Relaxed structures from a DFT study of gaseous SiOI; name: iodooxosilicon

They can include metastable forms and fragments. An ion may have rearranged or come apart. Learned potentials proposed many of the starting structures.

The neutral form of SiOI (1 I, 1 O and 1 Si atoms, doublet), relaxed in ωB97X-D3(BJ):
3
pbc="F F F"
Si -0.629 -0.128 -0.182
O -1.051 0.688 1.026
I 1.68 -0.56 -0.844

The cation of SiOI (1 I, 1 O and 1 Si atoms, charge +1, singlet), relaxed in ωB97X-D3(BJ):
3
pbc="F F F"
Si -0.206 0.089 0.133
O -1.384 0.593 0.892
I 1.59 -0.682 -1.024

The anion of SiOI (1 I, 1 O and 1 Si atoms, charge -1, singlet), relaxed in ωB97X-D3(BJ):
3
pbc="F F F"
Si -0.846 -0.167 -0.285
O -1.036 0.655 0.997
I 1.881 -0.488 -0.711
